Relaxed structures from a DFT study of a vacancy of O at the 180° domain wall on (110) in polar orthorhombic (Pca21) Hf0.5Zr0.5O2

They can include metastable forms and reference structures, such as a clean host or a free molecule. Learned potentials proposed many of the starting structures, and made any amorphous part.

The defect with the wall at one place (Hf36O143Zr36), relaxed in r2SCAN+rVV10:
215
Lattice="10.1258 0 0 5.0629 7.2776 0 0.0004 -2.2373 32.5797" pbc="T T T"
O 2.208 2.005 0.045
O 7.271 2.005 0.044
Zr 7.66 3.93 0.728
Zr 12.723 3.93 0.727
Zr 2.406 0.142 0.84
Zr 7.469 0.142 0.839
O 4.571 2.887 1.03
O 9.633 2.887 1.03
O 6.298 5.618 1.023
O 11.361 5.618 1.022
O 8.84 5.657 1.116
O 13.903 5.657 1.116
O 3.735 0.571 2.465
O 8.798 0.571 2.465
O 6.975 3.264 2.526
O 12.038 3.264 2.526
O 1.195 0.599 2.637
O 6.258 0.599 2.637
Hf 5.02 6.085 2.754
Hf 10.084 6.085 2.753
Hf 5.044 2.304 2.906
Hf 10.107 2.304 2.907
O 4.416 4.245 3.406
O 9.479 4.245 3.406
O 6.911 5.748 3.759
O 11.974 5.748 3.759
Zr 2.5 0.445 4.337
Zr 7.563 0.445 4.337
Zr 7.574 3.957 4.454
Zr 12.637 3.957 4.454
O 3.781 2.113 4.634
O 8.844 2.114 4.634
O 6.298 2.23 4.717
O 11.361 2.23 4.717
O 9.417 6.65 4.668
O 14.48 6.65 4.668
O 3.775 4.302 6.129
O 8.838 4.302 6.129
O 1.806 -0.167 6.166
O 6.869 -0.167 6.166
O 6.289 4.424 6.204
O 11.352 4.424 6.204
Hf 5.039 2.583 6.386
Hf 10.102 2.583 6.386
Hf 5.021 6.088 6.517
Hf 10.084 6.088 6.517
O 4.382 0.774 7.037
O 9.445 0.774 7.037
O 6.927 2.276 7.386
O 11.99 2.276 7.386
Zr 7.557 4.228 7.941
Zr 12.62 4.228 7.94
Zr 2.466 0.455 8.091
Zr 7.529 0.456 8.091
O 8.784 5.938 8.202
O 13.847 5.938 8.201
O 4.448 3.227 8.306
O 9.511 3.227 8.306
O 6.232 5.96 8.39
O 11.295 5.96 8.389
O 1.201 0.881 9.724
O 6.264 0.881 9.724
O 3.752 0.928 9.823
O 8.815 0.928 9.825
O 7.074 3.589 9.799
O 12.137 3.589 9.799
Hf 9.965 6.403 9.998
Hf 15.026 6.403 9.998
Hf 5.102 2.604 10.126
Hf 10.164 2.604 10.126
O 4.731 4.528 10.749
O 9.796 4.529 10.749
O 7.905 6.123 10.886
O 12.966 6.123 10.887
Zr 2.453 0.77 11.568
Zr 7.516 0.77 11.571
Zr 7.702 4.261 11.68
Zr 12.765 4.26 11.68
O 0.476 -0.27 11.872
O 5.539 -0.268 11.873
O 3.812 2.459 11.863
O 8.875 2.46 11.864
O 6.334 2.495 11.958
O 11.397 2.496 11.958
O 6.367 4.689 13.3
O 11.43 4.691 13.3
O 3.131 0.104 13.37
O 8.192 0.107 13.373
O 8.909 4.718 13.48
O 13.972 4.718 13.48
Hf 5.085 2.925 13.592
Hf 10.149 2.927 13.593
Hf 5.059 -0.852 13.746
Hf 10.119 -0.852 13.747
O 5.691 1.086 14.249
O 10.755 1.087 14.245
O 3.198 2.584 14.601
O 8.266 2.583 14.607
Zr 7.599 4.567 15.174
Zr 12.663 4.567 15.174
Zr 2.523 0.803 15.298
Zr 7.587 0.806 15.309
O 1.256 -1.046 15.472
O 6.321 -1.043 15.472
O 5.751 3.483 15.503
O 10.814 3.487 15.505
O 3.806 -0.919 15.566
O 8.865 -0.916 15.565
O 6.32 1.142 16.984
O 11.381 1.137 16.972
O 8.286 3.963 16.989
O 13.358 3.963 16.985
O 3.804 1.256 17.078
O 8.866 1.257 17.094
Hf 5.071 -0.574 17.223
Hf 10.126 -0.575 17.23
Hf 5.069 2.934 17.352
Hf 10.125 2.932 17.351
O 5.743 4.878 17.845
O 10.809 4.888 17.847
O 3.237 -0.897 18.272
O 8.283 -0.894 18.279
Zr 2.537 1.069 18.805
Zr 7.592 1.074 18.85
Zr 7.601 4.594 18.932
Zr 12.669 4.587 18.929
O 11.387 2.746 19.062
O 6.314 2.75 19.096
O 5.746 0.01 19.176
O 10.825 -0.025 19.151
O 3.809 2.864 19.185
O 8.871 2.877 19.19
O 3.248 0.471 20.618
O 8.323 0.469 20.641
O 6.334 4.911 20.606
O 11.403 4.911 20.595
O 8.881 5.042 20.713
O 13.956 5.033 20.718
Hf 5.085 3.192 20.849
Hf 10.154 3.198 20.849
Hf 5.063 -0.564 20.979
Hf 10.161 -0.564 20.996
O 10.85 1.392 21.466
O 3.256 2.899 21.895
O 8.323 2.889 21.886
Zr 7.626 4.842 22.442
Zr 12.678 4.865 22.436
O 6.346 -0.688 22.644
Zr 2.595 1.098 22.559
Zr 7.635 1.103 22.563
O 1.29 -0.751 22.703
O 3.829 -0.647 22.829
O 8.899 -0.636 22.831
O 5.802 3.687 22.759
O 10.836 3.779 22.775
O 6.358 1.418 24.24
O 11.427 1.427 24.231
O 13.397 4.261 24.247
O 8.327 4.255 24.257
O 3.84 1.547 24.355
O 8.91 1.553 24.359
Hf 5.098 -0.275 24.479
Hf 10.168 -0.281 24.482
Hf 5.102 3.22 24.621
Hf 10.169 3.225 24.615
O 5.787 5.172 25.078
O 10.863 5.191 25.071
O 3.264 -0.597 25.534
O 8.329 -0.596 25.534
Zr 2.568 1.361 26.079
Zr 7.636 1.362 26.078
Zr 7.634 4.882 26.191
Zr 12.7 4.884 26.186
O 6.354 3.041 26.338
O 11.417 3.047 26.333
O 5.785 0.281 26.421
O 10.853 0.277 26.42
O 3.838 3.158 26.448
O 8.903 3.162 26.451
O 3.268 0.765 27.911
O 8.331 0.765 27.911
O 6.356 5.212 27.859
O 11.42 5.213 27.856
O 8.904 5.347 27.947
O 13.967 5.346 27.946
Hf 5.089 3.503 28.122
Hf 10.153 3.505 28.121
Hf 5.107 -0.268 28.252
Hf 10.169 -0.268 28.254
O 5.756 1.702 28.769
O 10.82 1.702 28.765
O 8.268 3.2 29.126
O 13.33 3.2 29.125
Zr 7.631 5.149 29.679
Zr 12.694 5.15 29.678
Zr 2.596 1.378 29.83
Zr 7.658 1.379 29.83
O 1.339 -0.417 29.936
O 6.402 -0.418 29.936
O 5.676 4.151 30.043
O 10.738 4.152 30.043
O 3.889 -0.395 30.133
O 8.952 -0.395 30.132
O 3.854 1.804 31.464
O 8.917 1.804 31.464
O 8.106 4.512 31.538
O 13.169 4.512 31.538
O 6.366 1.851 31.561
O 11.428 1.851 31.561
Hf 5.217 0.048 31.737
Hf 10.28 0.048 31.737
Hf 5.014 3.528 31.863
Hf 10.077 3.528 31.862
O 0.32 -1.827 32.488
O 5.383 -1.827 32.488

The defect with the wall at one place (Hf36O143Zr36), relaxed in r2SCAN+rVV10:
215
Lattice="10.1258 0 0 5.0629 7.2776 0 0.0004 -2.2373 32.5797" pbc="T T T"
O 2.271 2.011 0.04
O 7.332 2.011 0.041
Zr 7.72 3.937 0.726
Zr 12.784 3.937 0.724
Zr 2.472 0.15 0.835
Zr 7.534 0.149 0.835
O 4.636 2.898 1.027
O 9.698 2.898 1.027
O 6.361 5.627 1.018
O 11.424 5.626 1.017
O 8.902 5.662 1.113
O 13.966 5.663 1.112
O 3.807 0.578 2.454
O 8.869 0.579 2.454
O 7.045 3.274 2.527
O 12.107 3.27 2.524
O 1.265 0.606 2.635
O 6.328 0.606 2.635
Hf 5.088 6.093 2.748
Hf 10.152 6.091 2.747
Hf 5.117 2.315 2.902
Hf 10.177 2.314 2.901
O 4.482 4.253 3.4
O 9.546 4.253 3.404
O 6.971 5.749 3.762
O 12.039 5.75 3.756
Zr 2.575 0.455 4.329
Zr 7.637 0.455 4.329
Zr 7.65 3.972 4.464
Zr 12.714 3.969 4.454
O 3.855 2.121 4.627
O 8.916 2.124 4.627
O 6.372 2.25 4.72
O 11.431 2.247 4.72
O 9.486 6.649 4.658
O 14.55 6.653 4.66
O 1.889 -0.149 6.144
O 6.942 -0.149 6.139
O 3.856 4.303 6.126
O 8.917 4.308 6.139
O 6.372 4.423 6.25
O 11.434 4.422 6.233
Hf 5.112 2.591 6.385
Hf 10.166 2.591 6.378
Hf 5.113 6.098 6.506
Hf 10.169 6.1 6.506
O 4.431 0.766 6.999
O 9.492 0.777 7.002
O 6.954 2.272 7.434
O 12.001 2.269 7.426
Zr 7.646 4.24 8.006
Zr 12.701 4.235 7.961
Zr 2.573 0.482 8.088
Zr 7.631 0.475 8.085
O 13.977 5.912 8.217
O 4.412 3.141 8.307
O 9.491 3.175 8.332
O 8.924 5.917 8.251
O 6.366 6.043 8.345
O 11.429 6.03 8.339
O 8.897 0.798 9.75
O 3.84 0.799 9.762
O 6.913 3.636 9.796
O 11.99 3.637 9.773
O 1.293 0.93 9.869
O 6.344 0.921 9.874
Hf 5.084 6.364 10.005
Hf 10.153 6.359 10.004
Hf 10.174 2.602 10.134
Hf 5.076 2.602 10.152
O 4.387 4.558 10.621
O 6.913 6.054 11.042
O 11.981 6.065 11.05
Zr 2.548 0.729 11.598
Zr 7.622 0.753 11.592
Zr 7.602 4.269 11.718
Zr 12.643 4.263 11.714
O 8.891 2.478 11.798
O 4.371 -0.426 11.915
O 9.464 -0.333 11.931
O 3.822 2.414 11.859
O 6.338 2.53 11.986
O 11.408 2.519 11.984
O 1.847 0.143 13.414
O 6.902 0.149 13.402
O 8.878 4.583 13.396
O 13.936 4.592 13.387
O 6.327 4.719 13.515
O 11.397 4.713 13.511
Hf 5.07 2.884 13.637
Hf 10.14 2.89 13.635
Hf 5.072 -0.893 13.776
Hf 10.132 -0.887 13.77
O 4.386 1.06 14.233
O 9.436 1.079 14.226
O 6.908 2.57 14.689
O 11.972 2.568 14.69
Zr 7.601 4.527 15.234
Zr 12.67 4.527 15.235
Zr 2.541 0.77 15.347
Zr 7.6 0.772 15.342
O 8.883 6.207 15.494
O 13.947 6.212 15.488
O 6.336 -0.954 15.603
O 1.272 -0.949 15.607
O 4.384 3.442 15.576
O 9.452 3.447 15.576
O 3.819 1.1 17.014
O 8.881 1.101 17.011
O 6.333 1.235 17.101
O 11.397 1.236 17.103
O 6.906 3.931 17.066
O 11.97 3.931 17.067
Hf 5.086 -0.609 17.278
Hf 10.147 -0.607 17.277
Hf 5.068 2.897 17.41
Hf 10.131 2.898 17.408
O 4.417 4.868 17.92
O 9.482 4.867 17.924
O 1.906 -0.912 18.282
O 6.97 -0.912 18.281
Zr 2.544 1.038 18.835
Zr 7.607 1.038 18.834
Zr 7.579 4.545 18.986
Zr 12.642 4.544 18.985
O 3.773 2.748 19.092
O 8.836 2.748 19.091
O 4.499 0.039 19.199
O 9.562 0.04 19.199
O 6.285 2.771 19.287
O 11.349 2.771 19.288
O 6.321 4.97 20.62
O 11.384 4.971 20.619
O 2.068 0.401 20.694
O 7.131 0.401 20.693
O 8.872 5.018 20.716
O 13.935 5.018 20.716
Hf 4.958 3.214 20.893
Hf 10.02 3.214 20.892
Hf 5.16 -0.584 21.018
Hf 10.223 -0.583 21.018
O 4.79 1.339 21.642
O 9.853 1.339 21.642
O 7.967 2.934 21.779
O 13.03 2.934 21.78
Zr 7.577 4.86 22.463
Zr 12.64 4.86 22.462
Zr 2.705 1.071 22.575
Zr 7.767 1.072 22.574
O 3.876 -0.73 22.757
O 8.939 -0.73 22.757
O 5.604 3.816 22.765
O 10.667 3.816 22.765
O 1.333 -0.691 22.851
O 6.396 -0.691 22.851
O 6.439 1.5 24.2
O 11.502 1.5 24.199
O 8.262 4.194 24.261
O 13.325 4.194 24.261
O 3.916 1.528 24.372
O 8.979 1.528 24.371
Hf 5.154 -0.264 24.488
Hf 10.216 -0.264 24.488
Hf 5.13 3.233 24.642
Hf 10.193 3.233 24.641
O 5.758 5.174 25.14
O 10.821 5.174 25.14
O 3.263 -0.6 25.493
O 8.326 -0.6 25.493
Zr 2.611 1.374 26.072
Zr 7.674 1.374 26.072
Zr 7.663 4.887 26.189
Zr 12.725 4.886 26.189
O 5.82 0.302 26.403
O 10.883 0.302 26.403
O 6.393 3.043 26.368
O 11.456 3.043 26.368
O 3.876 3.16 26.451
O 8.939 3.159 26.451
O 3.305 0.763 27.901
O 8.368 0.763 27.901
O 6.399 5.231 27.863
O 11.462 5.231 27.863
O 8.948 5.353 27.939
O 14.011 5.353 27.939
Hf 5.135 3.513 28.121
Hf 10.198 3.513 28.121
Hf 5.153 -0.26 28.252
Hf 10.215 -0.26 28.252
O 5.792 1.704 28.772
O 10.855 1.704 28.771
O 8.309 3.206 29.12
O 13.372 3.206 29.12
Zr 7.68 5.157 29.675
Zr 12.743 5.157 29.675
Zr 2.646 1.385 29.825
Zr 7.708 1.385 29.826
O 1.39 -0.41 29.936
O 6.453 -0.41 29.936
O 5.726 4.157 30.04
O 10.788 4.157 30.04
O 3.942 -0.388 30.124
O 9.005 -0.388 30.124
O 3.91 1.81 31.458
O 8.973 1.81 31.458
O 8.163 4.518 31.534
O 13.226 4.518 31.533
O 6.422 1.857 31.559
O 11.485 1.857 31.558
Hf 5.273 0.054 31.733
Hf 10.336 0.055 31.732
Hf 5.073 3.534 31.861
Hf 10.135 3.533 31.86
O 0.379 -1.819 32.483
O 5.441 -1.82 32.484

The defect with the wall at one place (Hf36O143Zr36), relaxed in r2SCAN+rVV10:
215
Lattice="10.1258 0 0 5.0629 7.2776 0 0.0004 -2.2373 32.5797" pbc="T T T"
O 2.205 2.006 0.045
O 7.268 2.006 0.045
Zr 7.657 3.931 0.728
Zr 12.72 3.932 0.728
Zr 2.403 0.143 0.841
Zr 7.466 0.143 0.84
O 4.568 2.888 1.031
O 9.63 2.888 1.031
O 6.295 5.619 1.023
O 11.358 5.619 1.023
O 8.837 5.658 1.117
O 13.9 5.658 1.117
O 3.732 0.572 2.465
O 8.795 0.572 2.465
O 6.972 3.265 2.527
O 12.035 3.265 2.526
O 1.192 0.6 2.638
O 6.255 0.6 2.638
Hf 5.018 6.085 2.754
Hf 10.08 6.086 2.754
Hf 5.041 2.305 2.907
Hf 10.104 2.304 2.907
O 4.413 4.246 3.406
O 9.476 4.246 3.406
O 6.907 5.749 3.76
O 11.97 5.749 3.759
Zr 2.497 0.446 4.338
Zr 7.56 0.446 4.337
Zr 7.571 3.958 4.455
Zr 12.634 3.958 4.455
O 3.777 2.114 4.634
O 8.84 2.114 4.634
O 6.295 2.231 4.718
O 11.357 2.231 4.717
O 9.414 6.651 4.669
O 14.476 6.651 4.669
O 3.772 4.302 6.129
O 8.834 4.303 6.13
O 1.803 -0.166 6.167
O 6.865 -0.166 6.166
O 6.286 4.425 6.205
O 11.349 4.425 6.204
Hf 5.036 2.584 6.387
Hf 10.098 2.584 6.387
Hf 5.019 6.089 6.517
Hf 10.081 6.089 6.518
O 4.379 0.775 7.038
O 9.441 0.775 7.038
O 6.925 2.277 7.387
O 11.988 2.277 7.385
Zr 7.553 4.228 7.944
Zr 12.616 4.228 7.941
Zr 2.462 0.456 8.091
Zr 7.525 0.456 8.09
O 8.781 5.939 8.203
O 13.843 5.938 8.201
O 4.446 3.228 8.306
O 9.509 3.228 8.307
O 6.228 5.961 8.39
O 11.291 5.96 8.39
O 1.197 0.881 9.724
O 6.26 0.882 9.723
O 3.748 0.93 9.824
O 8.811 0.929 9.824
O 7.072 3.592 9.803
O 12.134 3.586 9.798
Hf 9.961 6.403 9.998
Hf 15.022 6.403 9.997
Hf 5.099 2.606 10.126
Hf 10.161 2.605 10.128
O 4.727 4.529 10.748
O 9.797 4.53 10.753
O 7.904 6.122 10.887
O 12.959 6.122 10.883
Zr 2.45 0.771 11.567
Zr 7.511 0.771 11.567
Zr 7.7 4.264 11.69
Zr 12.759 4.26 11.679
O 0.473 -0.272 11.87
O 5.533 -0.264 11.873
O 3.812 2.459 11.866
O 8.87 2.461 11.864
O 6.331 2.499 11.958
O 11.392 2.494 11.96
O 6.364 4.691 13.31
O 11.425 4.688 13.296
O 3.12 0.102 13.37
O 8.194 0.104 13.364
O 8.904 4.716 13.49
O 13.968 4.715 13.474
Hf 5.086 2.928 13.591
Hf 10.14 2.926 13.596
Hf 5.049 -0.855 13.744
Hf 10.118 -0.855 13.744
O 5.69 1.091 14.248
O 10.749 1.081 14.248
O 3.205 2.581 14.602
O 8.252 2.584 14.61
Zr 7.589 4.568 15.211
Zr 12.659 4.564 15.167
Zr 2.523 0.805 15.299
Zr 7.592 0.798 15.295
O 1.244 -1.047 15.494
O 6.317 -1.049 15.459
O 5.739 3.507 15.524
O 10.818 3.475 15.5
O 3.799 -0.916 15.564
O 8.863 -0.928 15.559
O 6.332 1.131 16.964
O 11.39 1.133 16.977
O 8.314 3.951 16.998
O 13.362 3.95 16.975
O 8.886 1.245 17.082
O 3.811 1.253 17.076
Hf 5.085 -0.588 17.218
Hf 10.14 -0.591 17.219
Hf 5.059 2.925 17.34
Hf 10.156 2.927 17.359
O 10.836 4.877 17.836
O 3.25 -0.9 18.252
O 8.305 -0.889 18.259
Zr 2.559 1.054 18.808
Zr 7.61 1.078 18.802
Zr 7.631 4.591 18.926
Zr 12.715 4.586 18.921
O 6.341 2.802 19.008
O 10.859 -0.098 19.127
O 5.766 -0.007 19.142
O 11.412 2.737 19.07
O 3.827 2.842 19.188
O 8.896 2.854 19.192
O 3.26 0.467 20.625
O 8.331 0.473 20.614
O 6.354 4.909 20.599
O 11.423 4.918 20.591
O 8.907 5.042 20.726
O 13.963 5.036 20.722
Hf 5.096 3.214 20.842
Hf 10.167 3.208 20.845
Hf 5.101 -0.561 20.98
Hf 10.16 -0.567 20.986
O 5.803 1.403 21.435
O 10.851 1.384 21.444
O 3.271 2.887 21.902
O 8.335 2.889 21.902
Zr 7.631 4.853 22.441
Zr 12.689 4.853 22.442
Zr 2.566 1.098 22.56
Zr 7.633 1.1 22.555
O 1.29 -0.746 22.701
O 6.352 -0.739 22.696
O 3.839 -0.613 22.822
O 8.901 -0.618 22.819
O 5.788 3.762 22.779
O 10.857 3.757 22.779
O 6.356 1.423 24.23
O 11.418 1.421 24.233
O 3.838 1.553 24.349
O 8.901 1.552 24.347
O 8.332 4.268 24.256
O 13.394 4.268 24.256
Hf 5.098 -0.284 24.486
Hf 10.16 -0.285 24.487
Hf 5.101 3.226 24.614
Hf 10.164 3.225 24.616
O 5.782 5.181 25.099
O 10.847 5.182 25.096
O 3.258 -0.595 25.533
O 8.32 -0.595 25.531
Zr 2.569 1.363 26.077
Zr 7.631 1.363 26.076
Zr 7.632 4.883 26.194
Zr 12.695 4.882 26.193
O 6.353 3.043 26.335
O 11.416 3.043 26.335
O 5.782 0.286 26.422
O 10.844 0.285 26.422
O 3.836 3.158 26.45
O 8.9 3.158 26.449
O 3.263 0.766 27.911
O 8.326 0.766 27.91
O 6.354 5.214 27.861
O 11.417 5.214 27.861
O 8.902 5.348 27.947
O 13.964 5.348 27.946
Hf 5.087 3.505 28.121
Hf 10.149 3.505 28.122
Hf 5.104 -0.266 28.254
Hf 10.166 -0.266 28.254
O 5.752 1.704 28.769
O 10.815 1.704 28.769
O 8.264 3.201 29.126
O 13.327 3.201 29.126
Zr 7.627 5.151 29.68
Zr 12.691 5.151 29.68
Zr 2.593 1.38 29.83
Zr 7.655 1.38 29.83
O 1.336 -0.416 29.937
O 6.399 -0.416 29.937
O 5.672 4.153 30.044
O 10.735 4.153 30.044
O 3.886 -0.393 30.133
O 8.949 -0.394 30.133
O 3.851 1.805 31.464
O 8.914 1.805 31.464
O 8.103 4.513 31.539
O 13.165 4.513 31.539
O 6.363 1.852 31.562
O 11.426 1.853 31.562
Hf 5.214 0.049 31.738
Hf 10.277 0.049 31.738
Hf 5.011 3.529 31.863
Hf 10.074 3.529 31.863
O 0.317 -1.826 32.488
O 5.38 -1.826 32.489

The defect with the wall at one place (Hf36O143Zr36), relaxed in r2SCAN+rVV10:
215
Lattice="10.1258 0 0 5.0629 7.2776 0 0.0004 -2.2373 32.5797" pbc="T T T"
O 2.208 2.006 0.046
O 7.271 2.006 0.046
Zr 7.659 3.931 0.73
Zr 12.722 3.931 0.73
Zr 2.406 0.144 0.84
Zr 7.469 0.144 0.84
O 4.571 2.89 1.032
O 9.634 2.89 1.032
O 6.298 5.62 1.023
O 11.361 5.62 1.023
O 8.839 5.657 1.117
O 13.902 5.657 1.116
O 3.737 0.573 2.461
O 8.8 0.573 2.46
O 6.975 3.265 2.53
O 12.038 3.265 2.53
O 1.196 0.6 2.641
O 6.258 0.6 2.641
Hf 5.019 6.086 2.754
Hf 10.082 6.086 2.754
Hf 5.045 2.307 2.907
Hf 10.108 2.307 2.907
O 4.41 4.245 3.407
O 9.473 4.245 3.407
O 6.901 5.743 3.764
O 11.965 5.743 3.764
Zr 2.501 0.448 4.337
Zr 7.564 0.448 4.336
Zr 7.575 3.962 4.461
Zr 12.638 3.962 4.46
O 3.78 2.115 4.633
O 8.842 2.116 4.633
O 6.295 2.243 4.725
O 11.358 2.242 4.725
O 9.411 6.643 4.664
O 14.474 6.643 4.663
O 1.804 -0.155 6.148
O 6.866 -0.155 6.147
O 3.773 4.299 6.14
O 8.835 4.3 6.141
O 6.29 4.417 6.243
O 11.353 4.417 6.242
Hf 5.028 2.583 6.388
Hf 10.09 2.583 6.388
Hf 5.025 6.092 6.516
Hf 10.087 6.091 6.516
O 4.354 0.764 7.006
O 9.416 0.764 7.005
O 6.873 2.269 7.429
O 11.935 2.269 7.428
Zr 7.553 4.228 7.978
Zr 12.616 4.228 7.976
Zr 2.49 0.47 8.091
Zr 7.553 0.468 8.09
O 8.831 5.908 8.239
O 13.894 5.908 8.237
O 4.341 3.15 8.32
O 9.404 3.15 8.322
O 6.283 6.023 8.345
O 11.345 6.021 8.344
O 3.759 0.803 9.763
O 8.824 0.802 9.759
O 1.213 0.934 9.845
O 6.275 0.934 9.842
O 6.853 3.631 9.811
O 11.916 3.626 9.808
Hf 5.028 6.368 10.018
Hf 10.09 6.369 10.019
Hf 5.011 2.599 10.155
Hf 10.073 2.598 10.155
O 4.36 4.567 10.666
O 9.426 4.568 10.671
O 6.909 6.065 11.027
O 11.973 6.064 11.02
Zr 2.482 0.737 11.581
Zr 7.546 0.736 11.576
Zr 7.518 4.245 11.736
Zr 12.579 4.242 11.726
O 3.714 2.448 11.84
O 8.772 2.449 11.836
O 4.434 -0.262 11.942
O 9.5 -0.264 11.94
O 6.224 2.472 12.03
O 11.285 2.469 12.033
O 1.999 0.096 13.443
O 7.066 0.094 13.429
O 6.252 4.669 13.367
O 11.315 4.668 13.357
O 8.802 4.716 13.468
O 13.868 4.714 13.453
Hf 4.897 2.915 13.634
Hf 9.946 2.916 13.635
Hf 5.089 -0.888 13.761
Hf 10.153 -0.886 13.758
O 4.739 1.042 14.388
O 9.774 1.038 14.378
O 2.847 2.63 14.52
O 7.879 2.635 14.528
Zr 7.494 4.559 15.241
Zr 12.57 4.555 15.196
Zr 2.638 0.772 15.319
Zr 7.697 0.768 15.308
O 3.803 -1.027 15.499
O 8.867 -1.039 15.492
O 5.525 3.548 15.528
O 10.602 3.509 15.503
O 1.254 -0.994 15.614
O 6.327 -1 15.583
O 6.373 1.196 16.925
O 11.435 1.2 16.937
O 8.211 3.881 17.013
O 13.25 3.871 16.992
O 3.852 1.226 17.109
O 8.921 1.218 17.113
Hf 5.097 -0.572 17.223
Hf 10.14 -0.572 17.223
Hf 5.044 2.93 17.371
Hf 10.145 2.93 17.385
O 10.772 4.87 17.878
O 3.214 -0.909 18.216
O 8.259 -0.894 18.221
Zr 2.555 1.061 18.806
Zr 7.604 1.087 18.801
Zr 7.628 4.59 18.932
Zr 12.704 4.585 18.921
O 6.333 2.803 19.042
O 10.846 -0.081 19.111
O 5.755 0.01 19.128
O 11.407 2.733 19.104
O 3.82 2.837 19.2
O 8.89 2.849 19.203
O 3.248 0.457 20.619
O 8.319 0.465 20.607
O 6.35 4.925 20.603
O 11.419 4.932 20.597
O 8.905 5.043 20.723
O 13.96 5.037 20.72
Hf 5.095 3.221 20.846
Hf 10.167 3.213 20.85
Hf 5.099 -0.557 20.98
Hf 10.158 -0.564 20.987
O 5.792 1.4 21.441
O 10.839 1.381 21.453
O 3.263 2.887 21.902
O 8.326 2.89 21.901
Zr 7.63 4.856 22.441
Zr 12.688 4.856 22.441
Zr 2.563 1.099 22.559
Zr 7.63 1.101 22.554
O 1.288 -0.745 22.706
O 6.351 -0.738 22.7
O 3.84 -0.612 22.818
O 8.901 -0.617 22.815
O 5.786 3.766 22.779
O 10.854 3.76 22.781
O 6.356 1.425 24.231
O 11.418 1.424 24.234
O 3.837 1.553 24.348
O 8.901 1.553 24.346
O 8.331 4.27 24.256
O 13.393 4.269 24.256
Hf 5.098 -0.282 24.486
Hf 10.16 -0.284 24.487
Hf 5.1 3.227 24.616
Hf 10.163 3.226 24.618
O 5.78 5.182 25.101
O 10.845 5.183 25.097
O 3.257 -0.594 25.531
O 8.319 -0.593 25.529
Zr 2.569 1.364 26.077
Zr 7.631 1.364 26.076
Zr 7.632 4.884 26.194
Zr 12.695 4.883 26.193
O 6.353 3.044 26.335
O 11.416 3.045 26.336
O 5.782 0.288 26.421
O 10.844 0.287 26.422
O 3.836 3.158 26.45
O 8.899 3.159 26.449
O 3.264 0.766 27.911
O 8.326 0.766 27.91
O 6.355 5.216 27.862
O 11.417 5.216 27.861
O 8.902 5.349 27.946
O 13.965 5.349 27.946
Hf 5.088 3.506 28.122
Hf 10.15 3.506 28.123
Hf 5.104 -0.265 28.255
Hf 10.167 -0.265 28.255
O 5.753 1.704 28.769
O 10.816 1.704 28.769
O 8.266 3.202 29.126
O 13.328 3.202 29.126
Zr 7.629 5.152 29.68
Zr 12.692 5.152 29.68
Zr 2.594 1.38 29.831
Zr 7.657 1.38 29.831
O 1.337 -0.415 29.938
O 6.4 -0.415 29.937
O 5.674 4.153 30.044
O 10.736 4.153 30.044
O 3.888 -0.393 30.133
O 8.95 -0.393 30.132
O 3.853 1.806 31.465
O 8.915 1.805 31.465
O 8.105 4.514 31.539
O 13.168 4.514 31.539
O 6.364 1.853 31.562
O 11.427 1.853 31.562
Hf 5.216 0.05 31.738
Hf 10.279 0.05 31.738
Hf 5.013 3.529 31.864
Hf 10.076 3.529 31.864
O 0.32 -1.825 32.488
O 5.383 -1.825 32.488
